Relaxed point defects in CdZnSi2As4 (I-4)

Each is one defect in a periodic cell, named by the atoms that it adds and removes. Nearby atoms may have rearranged, and its site needn't be the most stable one. Unless it was free, the lattice is the bulk crystal's, which may come from another functional.

One As vacancy (As23Cd6Si12Zn6, charge +3), relaxed in r2SCAN:
47
Lattice="2.8762 -8.6287 -5.4847 2.8762 8.6287 -5.4847 8.6287 -2.8762 5.4847" pbc="T T T"
Zn 5.662 -2.972 -8.281
As 7.188 -1.421 -7.021
As 4.369 1.253 -6.977
As 4.356 -4.458 -6.864
Si 5.541 -0.383 -5.831
Si 5.714 -5.751 -5.453
Cd 8.607 -2.94 -5.442
Cd 2.872 -2.829 -5.442
As 4.435 -7.145 -4.065
As 12.804 -4.419 -4.093
As 10.277 -1.452 -4.132
As 4.455 4.368 -4.148
As 7.037 -4.42 -4.027
As 4.536 -1.268 -3.982
Si 5.743 -8.625 -2.796
Zn 2.894 -5.758 -2.771
Si 11.496 -2.962 -2.78
Zn 8.615 -5.773 -2.686
Si 5.78 -2.903 -2.749
Zn 2.816 0.089 -2.748
Zn 8.995 -0.267 -2.495
Si 5.526 3.266 -2.447
As 7.356 4.178 -1.464
As 10.028 -9.9 -1.408
As 7.226 -7.408 -1.397
As 4.23 -4.168 -1.425
As 9.985 -4.161 -1.404
As 1.532 -1.569 -1.443
As 7.241 -1.567 -1.425
As 4.25 1.631 -1.415
As 10.015 1.632 -1.447
Cd 5.955 -5.595 -0.143
Si 8.666 -8.628 -0.003
Si 2.902 -2.829 -0.014
Si 8.627 -2.846 0.012
Cd 11.474 -0.055 -0.041
Cd 5.768 0.039 0
Si 8.609 2.824 0.034
Cd 11.504 5.727 -0.016
As 4.177 -1.469 1.406
As 9.895 -1.455 1.43
As 9.918 -7.251 1.455
As 7.351 -4.197 1.483
As 7.309 1.505 1.464
Si 8.659 -5.726 2.735
Zn 5.775 -2.759 2.722
Si 8.618 0.024 2.764

One As vacancy (As23Cd6Si12Zn6, charge -3), loosely relaxed in r2SCAN:
47
Lattice="2.8762 -8.6287 -5.4847 2.8762 8.6287 -5.4847 8.6287 -2.8762 5.4847" pbc="T T T"
Zn 5.737 -2.914 -8.317
As 7.101 -1.345 -7.05
As 4.392 1.227 -6.964
As 4.378 -4.453 -6.913
Si 5.944 0.101 -5.596
Si 5.804 -5.749 -5.525
Cd 8.591 -2.783 -5.471
Cd 2.976 2.855 -5.486
Cd 2.916 -2.798 -5.45
Cd 7.693 1.663 -4.505
As 4.503 -7.104 -4.067
As 7.044 -4.355 -4.052
As 12.812 -4.392 -4.094
As 10.274 -1.389 -4.055
As 4.605 -1.287 -4.102
As 4.498 4.452 -4.087
Si 5.955 2.971 -2.907
Si 11.526 -2.902 -2.794
Zn 2.976 0.069 -2.796
Zn 8.772 0.086 -2.831
Si 5.793 -8.641 -2.746
Zn 2.928 -5.697 -2.676
Si 5.743 -2.865 -2.708
Zn 8.509 -5.799 -2.63
As 9.988 -9.884 -1.472
As 1.543 -1.522 -1.51
As 7.322 -1.53 -1.503
As 4.356 1.709 -1.539
As 9.985 -4.153 -1.441
As 10.072 1.629 -1.357
As 7.261 4.272 -1.367
As 4.381 -4.236 -1.257
As 7.03 -7.264 -1.204
Si 2.89 -2.849 -0.071
Cd 5.779 0.055 -0.081
Si 8.606 -8.591 -0.013
Si 8.564 -2.893 -0.009
Cd 0.023 0.036 -0.023
Si 8.628 2.913 -0.017
As 7.211 -4.434 1.238
As 9.937 -7.227 1.438
As 4.209 -1.469 1.365
As 9.9 -1.491 1.394
As 7.323 1.549 1.445
Si 8.609 -5.696 2.698
Zn 5.804 -2.936 2.652
Si 8.634 0.021 2.713

One As vacancy (As23Cd6Si12Zn6, charge +1), relaxed in r2SCAN:
47
Lattice="2.8762 -8.6287 -5.4847 2.8762 8.6287 -5.4847 8.6287 -2.8762 5.4847" pbc="T T T"
Zn 5.693 -2.881 -8.221
As 7.144 -1.285 -6.994
As 4.376 -4.474 -6.896
As 4.454 1.304 -6.933
Si 5.768 -5.733 -5.479
Cd 8.565 -2.798 -5.451
Si 6.048 0.214 -5.493
Cd 2.982 -2.764 -5.44
Cd 8.03 2.294 -5.266
As 4.491 -7.128 -4.076
As 12.815 -4.379 -4.091
As 10.322 -1.431 -4.1
As 4.664 -1.232 -4.084
As 4.431 4.384 -4.14
As 7.072 -4.388 -4.042
Si 5.794 -8.648 -2.784
Zn 2.893 -5.695 -2.783
Zn 2.924 -0.003 -2.824
Zn 8.582 -5.769 -2.652
Si 5.773 -2.877 -2.746
Si 11.564 -2.911 -2.7
Si 5.635 3.161 -2.59
Zn 8.958 -0.236 -2.524
As 9.991 -9.911 -1.461
As 1.507 -1.564 -1.502
As 4.268 1.624 -1.483
As 4.293 -4.213 -1.369
As 10.009 -4.169 -1.409
As 7.253 -1.582 -1.424
As 10.007 1.627 -1.431
As 7.291 4.238 -1.405
As 7.153 -7.328 -1.331
Si 2.872 -2.854 -0.069
Si 8.655 -8.597 -0.027
Si 8.554 -2.948 -0.001
Cd 11.465 -0.094 -0.034
Cd 0.024 0.021 -0.034
Cd 5.754 0.036 -0.023
Si 8.598 2.865 0.035
As 7.163 -4.43 1.302
As 9.946 -7.206 1.389
As 9.854 -1.557 1.425
As 4.183 -1.504 1.371
As 7.305 1.508 1.465
Si 8.61 -5.732 2.675
Zn 5.798 -2.87 2.654
Si 8.625 -0.004 2.736

One As vacancy (As23Cd6Si12Zn6, charge -1), relaxed in r2SCAN:
47
Lattice="2.8762 -8.6287 -5.4847 2.8762 8.6287 -5.4847 8.6287 -2.8762 5.4847" pbc="T T T"
Zn 5.734 -2.943 -8.333
As 7.097 -1.357 -7.072
As 4.394 -4.456 -6.913
As 4.391 1.253 -6.942
Si 5.988 0.091 -5.601
Si 5.829 -5.755 -5.549
Cd 8.533 -2.801 -5.476
Cd 2.902 2.856 -5.502
Cd 2.951 -2.806 -5.44
Cd 7.631 2.121 -4.92
As 4.522 -7.121 -4.1
As 12.809 -4.371 -4.087
As 10.267 -1.411 -4.097
As 4.627 -1.289 -4.094
As 4.507 4.385 -4.11
As 7.065 -4.392 -4.046
Si 6.026 2.983 -2.872
Si 5.785 -8.658 -2.765
Zn 2.992 0.057 -2.797
Zn 2.911 -5.727 -2.743
Si 5.756 -2.91 -2.732
Si 11.523 -2.905 -2.745
Zn 8.509 -5.789 -2.591
Zn 8.951 -0.172 -2.512
As 4.395 1.694 -1.559
As 9.988 -9.875 -1.462
As 1.539 -1.533 -1.508
As 9.997 -4.163 -1.408
As 7.256 -1.579 -1.427
As 10.012 1.681 -1.409
As 7.263 4.323 -1.354
As 4.325 -4.25 -1.297
As 7.022 -7.293 -1.2
Si 2.872 -2.86 -0.066
Si 8.617 -8.579 -0.016
Si 8.59 -2.904 0.023
Cd 0.02 0.034 -0.033
Cd 5.746 0.065 -0.036
Si 8.565 2.942 0.011
As 7.212 -4.4 1.264
As 9.937 -7.224 1.423
As 4.202 -1.494 1.376
As 9.896 -1.495 1.429
As 7.297 1.545 1.474
Si 8.627 -5.686 2.67
Zn 5.819 -2.904 2.671
Si 8.631 0.03 2.734

One As vacancy (As23Cd6Si12Zn6, charge +2, atomic moments summing to 0.4 μB), relaxed in r2SCAN:
47
Lattice="2.8762 -8.6287 -5.4847 2.8762 8.6287 -5.4847 8.6287 -2.8762 5.4847" pbc="T T T"
Zn 5.667 -2.946 -8.263
Si 8.612 -0.036 -8.258
As 7.122 -1.375 -7.017
As 4.385 1.264 -6.953
As 4.363 -4.473 -6.877
Si 5.812 -0.045 -5.598
Si 5.726 -5.75 -5.453
Cd 8.561 -2.865 -5.465
Cd 2.908 -2.827 -5.45
As 4.455 -7.146 -4.053
As 12.801 -4.415 -4.092
As 10.282 -1.461 -4.117
As 4.544 -1.302 -4.051
As 4.444 4.358 -4.144
As 7.043 -4.404 -4.032
Zn 2.855 -5.764 -2.775
Si 5.758 -2.879 -2.761
Zn 2.879 0.012 -2.783
Zn 8.609 -5.77 -2.696
Si 11.521 -2.953 -2.744
Zn 8.962 -0.268 -2.513
Si 5.544 3.22 -2.484
As 1.515 -1.577 -1.452
As 9.993 1.627 -1.455
As 10.017 -9.912 -1.414
As 7.229 -7.416 -1.409
As 4.214 -4.168 -1.444
As 9.991 -4.176 -1.406
As 7.236 -1.583 -1.416
As 4.24 1.617 -1.433
As 7.318 4.201 -1.434
Cd 5.877 -5.659 -0.138
Cd 11.465 -0.065 -0.056
Si 8.658 -8.634 0.001
Si 8.626 -2.869 0.009
Si 2.884 -2.844 -0.02
Cd 0.009 -0.014 -0.006
Cd 5.757 0.035 -0.004
Si 8.599 2.834 0.03
As 9.92 -7.24 1.422
As 4.172 -1.484 1.396
As 9.903 -1.493 1.439
As 7.325 -4.233 1.455
As 7.315 1.492 1.463
Si 8.647 -5.743 2.721
Zn 5.769 -2.79 2.713
Si 8.625 0 2.759

One As vacancy (As23Cd6Si12Zn6, charge -2, atomic moments summing to 0.5 μB), loosely relaxed in r2SCAN:
47
Lattice="2.8762 -8.6287 -5.4847 2.8762 8.6287 -5.4847 8.6287 -2.8762 5.4847" pbc="T T T"
Zn 5.741 -2.94 -8.333
As 7.108 -1.368 -7.074
As 4.399 1.244 -6.96
As 4.386 -4.455 -6.916
Si 5.939 0.05 -5.615
Si 5.812 -5.748 -5.529
Cd 2.915 -2.815 -5.452
Cd 8.568 -2.79 -5.464
Cd 2.932 2.849 -5.509
Cd 7.648 1.719 -4.57
As 4.508 -7.109 -4.077
As 12.815 -4.375 -4.091
As 10.273 -1.39 -4.074
As 4.592 -1.301 -4.107
As 4.51 4.403 -4.114
As 7.052 -4.367 -4.049
Si 5.98 2.982 -2.856
Si 5.793 -8.645 -2.752
Si 11.525 -2.899 -2.769
Zn 8.798 0.047 -2.769
Zn 2.982 0.069 -2.8
Zn 2.94 -5.689 -2.688
Si 5.742 -2.879 -2.721
Zn 8.5 -5.786 -2.606
As 9.992 -9.882 -1.473
As 1.553 -1.523 -1.503
As 7.296 -1.532 -1.498
As 4.371 1.701 -1.537
As 9.992 -4.15 -1.426
As 10.046 1.661 -1.39
As 7.268 4.306 -1.357
As 4.389 -4.24 -1.257
As 7.024 -7.278 -1.185
Si 2.897 -2.858 -0.07
Cd 5.77 0.051 -0.061
Si 8.619 -8.589 -0.015
Si 8.577 -2.876 -0.01
Cd 0.027 0.038 -0.029
Si 8.602 2.931 -0.003
As 7.225 -4.405 1.234
As 9.935 -7.227 1.442
As 4.209 -1.479 1.375
As 9.898 -1.486 1.406
As 7.305 1.553 1.459
Zn 5.818 -2.922 2.648
Si 8.625 -5.673 2.685
Si 8.63 0.03 2.718

One Cd vacancy (As24Cd5Si12Zn6, charge -2), loosely relaxed in r2SCAN:
47
Lattice="2.8762 -8.6287 -5.4847 2.8762 8.6287 -5.4847 8.6287 -2.8762 5.4847" pbc="T T T"
Zn 5.69 -2.791 -8.34
As 4.394 -4.448 -6.962
As 7.118 -1.285 -6.934
As 4.374 1.276 -6.935
Si 5.696 -5.783 -5.491
Cd 2.88 -2.905 -5.481
Cd 8.621 -2.888 -5.504
Si 5.73 -0.014 -5.499
Cd 2.884 2.864 -5.48
As 4.34 -7.331 -4.312
As 12.903 -4.197 -4.263
As 7.012 -4.398 -4.072
As 10.208 -1.376 -4.069
As 7.029 1.371 -4.07
As 4.477 4.385 -4.063
As 4.438 -1.372 -4.03
Zn 2.942 -5.861 -2.879
Si 5.716 -8.596 -2.821
Si 5.744 -2.894 -2.752
Si 11.531 -2.915 -2.81
Zn 8.626 -5.755 -2.745
Zn 8.631 0.002 -2.746
Si 5.75 2.873 -2.747
Zn 2.778 -0.06 -2.641
As 7.251 -7.365 -1.451
As 4.233 -4.196 -1.468
As 10.017 -4.164 -1.437
As 7.249 -1.604 -1.422
As 4.239 1.593 -1.429
As 10.004 1.59 -1.426
As 7.276 4.14 -1.425
As 10.191 -10.01 -1.221
As 1.345 -1.491 -1.203
Si 8.654 -8.666 -0.041
Cd 5.774 -5.747 -0.003
Si 2.869 -2.863 -0.031
Si 8.639 -2.888 0.003
Cd 5.74 0.003 0.023
Si 8.677 2.901 0.031
As 9.904 -7.269 1.436
As 7.36 -4.261 1.448
As 9.91 -1.5 1.441
As 7.358 1.509 1.431
As 4.185 -1.533 1.468
Si 8.686 -5.735 2.798
Si 8.586 -0.022 2.784
Zn 5.853 -2.818 2.851

One Cd vacancy (As24Cd5Si12Zn6, charge -1, atomic moments summing to 0.5 μB), loosely relaxed in r2SCAN:
47
Lattice="2.8762 -8.6287 -5.4847 2.8762 8.6287 -5.4847 8.6287 -2.8762 5.4847" pbc="T T T"
Zn 5.71 -2.777 -8.34
As 4.407 -4.427 -6.962
As 7.108 -1.28 -6.922
As 4.372 1.278 -6.928
Si 5.714 -5.777 -5.49
Cd 2.881 -2.904 -5.48
Cd 8.616 -2.897 -5.505
Si 5.717 -0.01 -5.48
Si 11.509 -0.021 -5.477
Cd 2.883 2.874 -5.486
As 4.351 -7.32 -4.32
As 12.915 -4.177 -4.294
As 7.012 -4.393 -4.066
As 10.196 -1.388 -4.06
As 7.03 1.369 -4.07
As 4.476 4.382 -4.062
As 4.431 -1.378 -4.023
Zn 2.931 -5.869 -2.863
Si 5.713 -8.603 -2.798
Zn 8.636 -5.749 -2.75
Si 11.536 -2.916 -2.799
Si 5.738 -2.895 -2.741
Zn 8.615 -0.003 -2.743
Si 5.749 2.867 -2.743
Zn 2.776 -0.066 -2.641
As 7.268 -7.358 -1.459
As 4.229 -4.203 -1.468
As 10.022 -4.173 -1.44
As 7.247 -1.605 -1.421
As 4.237 1.586 -1.437
As 10.006 1.58 -1.442
As 7.267 4.138 -1.422
As 10.107 -9.979 -1.283
As 1.34 -1.488 -1.196
Cd 5.769 -5.749 0
Si 2.868 -2.87 -0.015
Si 8.644 -2.887 -0.004
Cd 5.748 0.011 0.013
Si 8.691 2.89 0.027
As 9.918 -7.266 1.448
As 7.374 -4.268 1.438
As 9.924 -1.508 1.436
As 7.362 1.506 1.435
As 4.189 -1.518 1.458
Si 8.688 -5.737 2.804
Zn 5.837 -2.867 2.817
Si 8.629 -0.019 2.785

One Zn vacancy (As24Cd6Si12Zn5, charge -2), loosely relaxed in r2SCAN:
47
Lattice="2.8762 -8.6287 -5.4847 2.8762 8.6287 -5.4847 8.6287 -2.8762 5.4847" pbc="T T T"
Zn 5.756 -2.882 -8.234
As 4.508 1.306 -7.077
As 4.386 -4.469 -6.884
As 7.145 -1.3 -6.916
Cd 2.974 2.805 -5.588
Si 5.749 -5.798 -5.452
Cd 8.643 -2.881 -5.483
Si 5.715 -0.005 -5.536
Cd 2.936 -8.531 -5.365
Cd 2.816 -2.97 -5.365
As 7.05 -4.37 -4.061
As 12.782 -4.369 -4.055
As 4.476 -1.385 -4.065
As 10.228 -1.396 -4.054
As 7.04 1.367 -4.095
As 4.477 4.378 -4.093
As 4.439 -6.99 -3.893
Si 5.736 -8.613 -2.788
Zn 8.644 0.013 -2.761
Si 5.761 2.869 -2.777
Zn 8.599 -5.762 -2.717
Si 5.734 -2.897 -2.718
Si 11.516 -2.882 -2.687
Zn 2.875 -0.014 -2.745
As 4.109 -4.197 -1.609
As 10.01 -9.895 -1.398
As 7.229 -7.359 -1.403
As 10.008 -4.201 -1.386
As 7.272 -1.593 -1.441
As 1.46 -1.548 -1.393
As 4.263 1.592 -1.436
As 10.017 1.596 -1.422
As 7.264 4.151 -1.439
Cd 5.657 -5.673 -0.107
Si 2.911 -2.882 -0.063
Si 8.643 -8.579 0.048
Si 8.629 -2.877 -0.002
Cd 5.764 -0.008 -0.002
Si 8.633 2.869 -0.002
As 7.307 -4.243 1.396
As 4.163 -1.507 1.417
As 9.936 -1.483 1.403
As 7.344 1.503 1.44
As 9.939 -7.36 1.615
Si 8.629 -5.741 2.706
Zn 5.768 -2.849 2.743
Si 8.645 0 2.75

One Si vacancy (As24Cd6Si11Zn6, charge -4), loosely relaxed in r2SCAN:
47
Lattice="2.8762 -8.6287 -5.4847 2.8762 8.6287 -5.4847 8.6287 -2.8762 5.4847" pbc="T T T"
Zn 5.865 -2.966 -8.351
Si 8.622 -0.031 -8.224
Zn 5.721 2.867 -8.126
As 4.374 -4.481 -6.916
As 7.161 -1.358 -6.92
As 4.394 1.234 -6.803
Cd 8.77 -3.021 -5.602
Si 5.733 -5.879 -5.531
Cd 2.889 -2.874 -5.489
Cd 14.371 -2.88 -5.469
Si 5.638 5.774 -5.452
Si 5.904 -0.03 -5.421
Cd 3 3.016 -5.368
Cd 8.49 2.764 -5.349
As 7.003 -4.395 -4.116
As 4.477 -1.378 -4.058
As 10.233 -1.409 -4.064
As 4.416 -7.125 -3.99
As 12.823 -4.408 -4.008
As 6.851 1.412 -3.881
As 4.701 4.32 -3.933
Zn 8.583 0.053 -2.867
Zn 8.611 -5.761 -2.806
Si 5.735 -2.913 -2.751
Si 11.558 -2.876 -2.725
Zn 2.954 0.113 -2.661
Si 11.481 2.897 -2.741
Zn 8.528 5.695 -2.637
As 4.304 1.807 -1.572
As 7.196 3.943 -1.604
As 1.506 -1.533 -1.489
As 9.996 -9.902 -1.448
As 7.231 -7.326 -1.405
As 9.991 -4.156 -1.444
As 4.227 -4.136 -1.368
As 7.236 -1.587 -1.442
As 10.026 1.578 -1.415
Cd 5.628 0.113 -0.135
Si 8.627 2.98 -0.07
Si 8.628 -8.63 -0.003
Si 8.605 -2.864 -0.013
As 9.914 -7.25 1.446
As 7.311 -4.247 1.413
As 4.174 -1.468 1.392
As 9.917 -1.47 1.399
As 7.348 1.515 1.351
Si 8.619 0.029 2.704

One Si vacancy (As24Cd6Si11Zn6, charge -3, atomic moments summing to 0.6 μB), loosely relaxed in r2SCAN:
47
Lattice="2.8762 -8.6287 -5.4847 2.8762 8.6287 -5.4847 8.6287 -2.8762 5.4847" pbc="T T T"
Cd 5.745 0.003 -10.952
Zn 5.834 -2.964 -8.274
Si 8.62 -0.031 -8.221
Zn 5.728 2.876 -8.145
As 4.368 -4.491 -6.902
As 7.167 -1.349 -6.894
As 4.388 1.249 -6.833
Cd 8.773 -3.035 -5.605
Si 5.737 -5.878 -5.516
Cd 2.886 -2.862 -5.482
Si 5.686 5.753 -5.46
Si 5.863 -0.012 -5.429
Cd 8.53 2.785 -5.386
Cd 2.94 2.955 -5.407
As 7.012 -4.396 -4.118
As 10.228 -1.416 -4.074
As 4.421 -7.13 -3.989
As 12.836 -4.402 -4.002
As 4.469 -1.365 -4.05
As 4.621 4.305 -3.986
As 6.888 1.445 -3.914
Zn 8.612 -5.76 -2.803
Si 5.748 -2.9 -2.766
Zn 8.604 0.042 -2.826
Si 11.547 -2.881 -2.723
Zn 2.954 0.102 -2.625
Zn 8.545 5.696 -2.635
As 4.299 1.829 -1.584
As 7.22 3.934 -1.618
As 1.502 -1.551 -1.46
As 9.996 -9.907 -1.445
As 7.241 -7.332 -1.415
As 9.988 -4.159 -1.444
As 4.251 -4.145 -1.392
As 7.233 -1.572 -1.445
As 10.009 1.6 -1.42
Cd 5.621 0.117 -0.139
Si 8.628 -8.631 -0.003
Si 8.609 -2.86 -0.013
Si 8.627 2.984 -0.043
As 9.914 -7.251 1.442
As 7.318 -4.239 1.41
As 4.178 -1.474 1.4
As 9.912 -1.49 1.422
As 7.342 1.515 1.352
Si 8.615 -5.729 2.738
Si 8.61 0.026 2.71

One interstitial As atom (As25Cd6Si12Zn6, charge +1), loosely relaxed in r2SCAN:
49
Lattice="2.8762 -8.6287 -5.4847 2.8762 8.6287 -5.4847 8.6287 -2.8762 5.4847" pbc="T T T"
Zn 6.778 -2.798 -8.149
As 4.36 1.335 -6.884
As 7.411 -1.063 -6.778
As 3.863 -4.643 -6.689
Si 5.696 -5.733 -5.564
Cd 8.733 -2.928 -5.456
Si 5.742 0.023 -5.516
Si 11.471 -0.019 -5.491
Cd 2.893 8.517 -5.404
As 7.015 -4.359 -4.163
As 4.777 4.25 -4.248
As 4.466 -7.119 -4.092
As 4.465 -1.34 -4.096
As 7.103 1.302 -4.091
As 12.546 -4.317 -4.032
As 10.177 -1.337 -4.022
As 1.812 5.011 -3.225
Si 5.874 -8.526 -2.807
Zn 2.862 -5.744 -2.771
Zn 8.613 -5.683 -2.803
Si 5.771 -2.862 -2.84
Zn 2.78 -0.029 -2.789
Si 5.831 2.772 -2.811
Zn 8.52 5.665 -2.779
Zn 8.608 -0.018 -2.707
Si 11.435 2.855 -2.747
Si 11.413 -2.774 -2.644
As 4.144 1.639 -1.572
As 7.343 -7.282 -1.461
As 4.323 -4.167 -1.546
As 7.2 4.079 -1.465
As 9.895 -4.093 -1.434
As 1.482 -1.639 -1.438
As 7.184 -1.571 -1.443
As 9.962 1.587 -1.413
As 9.848 -10.121 -1.347
Si 3.018 -2.865 -0.134
Cd 5.64 0.066 -0.121
Cd 5.749 -5.772 -0.047
Si 8.517 -2.855 0.004
Si 8.518 2.814 -0.001
Cd 11.311 -5.573 0.133
Cd 11.444 0.049 0.082
As 7.282 -4.269 1.424
As 4.198 -1.484 1.379
As 9.813 -1.507 1.431
As 7.204 1.459 1.42
As 9.856 -7.268 1.45
Si 8.35 -0.185 2.757

One interstitial As atom (As25Cd6Si12Zn6, charge +3), loosely relaxed in r2SCAN:
49
Lattice="2.8762 -8.6287 -5.4847 2.8762 8.6287 -5.4847 8.6287 -2.8762 5.4847" pbc="T T T"
Zn 6.061 -2.256 -8.368
As 4.495 1.216 -7.003
As 4.183 -4.631 -6.818
As 7.322 -1.163 -6.745
Si 5.761 -5.798 -5.451
Si 11.458 0.005 -5.475
Cd 8.691 -2.943 -5.372
Si 5.769 0.026 -5.431
As 12.694 -4.295 -4.104
As 4.456 -1.349 -4.063
As 4.443 -7.117 -4.034
As 6.98 -4.357 -4.047
As 10.187 -1.319 -4.002
As 7.019 1.452 -4.039
As 4.468 4.359 -4.04
Zn 2.879 -5.676 -2.787
Zn 8.597 -5.708 -2.766
Zn 2.882 0.007 -2.756
Zn 8.533 5.689 -2.795
Si 5.807 -8.552 -2.736
Si 5.703 -2.859 -2.736
Si 11.439 -2.823 -2.701
Zn 8.564 0.037 -2.712
Si 5.724 2.813 -2.635
As 1.453 -1.564 -1.492
As 10.045 1.574 -1.455
As 9.831 -10.048 -1.37
As 7.291 -7.29 -1.428
As 4.209 -4.152 -1.414
As 9.963 -4.143 -1.447
As 7.213 -1.577 -1.445
As 4.213 1.543 -1.386
As 7.229 4.135 -1.403
Cd 11.568 -0.2 -0.198
Si 8.579 -2.867 -0.05
Si 2.825 -2.798 -0.082
Cd 5.751 -5.726 -0.022
Cd 11.47 -5.647 0.006
Cd 5.728 -0.056 0.027
Cd 0.039 0.03 -0.023
Si 8.607 2.807 -0.026
As 9.919 -7.246 1.376
As 7.323 -4.223 1.409
As 4.09 -1.522 1.437
As 9.846 -1.523 1.462
As 7.288 1.493 1.455
As 10.541 1.486 1.74
Si 8.621 -5.744 2.663
Si 8.415 -0.156 2.798

One interstitial As atom (As25Cd6Si12Zn6, charge -1), relaxed in r2SCAN:
49
Lattice="2.8762 -8.6287 -5.4847 2.8762 8.6287 -5.4847 8.6287 -2.8762 5.4847" pbc="T T T"
Zn 5.765 -2.851 -8.167
As 4.384 -4.448 -6.92
As 7.153 -1.269 -6.881
As 4.424 1.276 -6.943
As 12.334 -1.927 -6.248
Si 5.757 -5.727 -5.51
Si 5.747 -0.009 -5.481
Cd 8.609 2.833 -5.536
Cd 3.052 -8.639 -5.384
Cd 8.674 -2.828 -5.416
Si 11.323 -0.114 -5.296
As 4.454 -1.411 -4.078
As 4.397 4.414 -4.085
As 4.499 -7.047 -4.016
As 7.053 -4.378 -4.049
As 12.825 -4.322 -3.989
As 6.987 1.401 -4.046
As 10.013 -1.31 -3.764
Zn 8.673 -5.787 -2.771
Zn 2.862 -5.721 -2.758
Zn 2.888 -0.021 -2.792
Si 5.666 2.891 -2.777
Si 5.74 -8.606 -2.748
Si 5.733 -2.894 -2.74
Si 11.473 -2.853 -2.703
Zn 8.429 0.075 -2.554
As 7.174 4.27 -1.565
As 1.453 -1.583 -1.516
As 4.195 1.599 -1.468
As 9.967 1.694 -1.473
As 7.283 -7.388 -1.415
As 4.213 -4.153 -1.418
As 9.979 -4.163 -1.418
As 7.144 -1.602 -1.33
Cd 11.553 0.073 -0.164
Si 2.784 -2.851 -0.065
Si 8.692 3.136 -0.141
Cd 11.453 -5.787 -0.018
Si 8.632 -2.848 -0.011
Cd 5.782 0.167 0.035
As 10.082 -1.5 1.284
As 4.046 -1.422 1.288
As 7.51 1.746 1.253
As 9.881 -7.302 1.411
As 7.358 -4.272 1.354
Si 8.847 0.131 2.431
Zn 5.658 -2.915 2.471
Si 8.609 -5.759 2.652
As 6.754 -0.624 2.744

One interstitial As atom (As25Cd6Si12Zn6, charge -3), loosely relaxed in r2SCAN:
49
Lattice="2.8762 -8.6287 -5.4847 2.8762 8.6287 -5.4847 8.6287 -2.8762 5.4847" pbc="T T T"
Si 8.601 0.013 -8.237
Zn 6.012 -3.057 -8.144
As 4.4 1.225 -7.119
As 4.457 -4.523 -6.959
As 7.193 -1.306 -6.871
As 12.167 -2.141 -5.613
Si 5.704 0.002 -5.6
Si 5.782 -5.8 -5.54
Cd 8.751 -2.755 -5.31
Si 11.18 -0.06 -5.268
Cd 3.031 8.373 -5.272
As 4.443 -1.431 -4.182
As 4.465 4.329 -4.197
As 4.487 -7.121 -4.084
As 7.072 -4.417 -4.088
As 6.933 1.433 -4.13
As 12.988 -4.652 -3.799
As 9.822 -1.049 -3.636
Si 11.522 -2.78 -3.196
Zn 2.904 -0.008 -2.879
Zn 8.709 -5.84 -2.786
Zn 2.838 -5.737 -2.85
Si 5.738 -2.9 -2.819
Si 5.73 2.913 -2.801
Zn 8.223 0.235 -2.522
As 9.707 -9.186 -2.23
As 10.047 -4.092 -1.646
As 1.487 -1.575 -1.558
As 4.203 -4.148 -1.508
As 4.257 1.562 -1.506
As 9.956 1.712 -1.508
As 7.256 4.301 -1.485
As 7.208 -7.337 -1.433
As 7.083 -1.606 -1.341
Cd 11.557 0.02 -0.318
Cd 11.441 -5.773 -0.222
Si 8.671 -2.893 -0.167
Si 2.84 -2.834 -0.101
Si 8.8 3.113 -0.051
Cd 5.711 -5.713 -0.047
Cd 5.73 0.108 0.142
As 10.07 -1.521 1.173
As 7.526 1.633 1.233
As 9.867 -7.261 1.309
As 7.37 -4.196 1.342
As 4.094 -1.493 1.386
Si 8.846 0.037 2.434
Si 8.613 -5.749 2.607
Zn 5.871 -2.772 2.716

One interstitial As atom (As25Cd6Si12Zn6, charge +2, atomic moments summing to 0.6 μB), relaxed in r2SCAN:
49
Lattice="2.8762 -8.6287 -5.4847 2.8762 8.6287 -5.4847 8.6287 -2.8762 5.4847" pbc="T T T"
Zn 5.65 -1.71 -8.315
As 4.431 1.235 -7.021
As 4.294 -4.651 -6.888
As 7.278 -1.141 -6.764
Si 5.806 -5.811 -5.457
Cd 2.908 -2.819 -5.546
Cd 8.615 2.862 -5.498
Si 5.727 5.748 -5.483
Cd 8.668 -2.951 -5.44
Si 5.732 0.04 -5.424
As 12.471 -4.05 -4.272
As 4.627 3.993 -4.244
As 4.446 -1.374 -4.052
As 10.104 -1.253 -4.064
As 4.456 -7.091 -4.026
As 7.019 -4.37 -4.049
As 7.037 1.39 -4.035
As 2.374 4.662 -3.567
Zn 2.86 -5.666 -2.774
Zn 8.647 -5.716 -2.775
Si 5.802 -8.537 -2.722
Si 5.728 -2.874 -2.737
Si 11.33 -2.735 -2.727
Zn 2.832 -0.061 -2.718
Zn 8.537 0.016 -2.716
Zn 8.551 5.679 -2.722
Si 5.773 2.741 -2.625
As 10.011 1.556 -1.465
As 9.897 -9.985 -1.415
As 7.308 -7.272 -1.44
As 4.235 -4.159 -1.414
As 9.969 -4.143 -1.432
As 1.447 -1.638 -1.402
As 7.226 -1.612 -1.411
As 4.228 1.485 -1.385
As 7.236 4.077 -1.386
Cd 11.376 -0.256 -0.175
Si 8.603 -8.605 -0.011
Si 8.553 -2.936 0.005
Cd 0.064 0.076 -0.044
Si 8.624 2.775 -0.004
Cd 5.727 -0.091 0.073
As 9.931 -7.223 1.362
As 7.28 -4.28 1.445
As 9.851 -1.608 1.445
As 7.32 1.464 1.45
As 4.087 -1.543 1.501
Si 8.608 -5.775 2.698
Si 8.508 -0.136 2.728
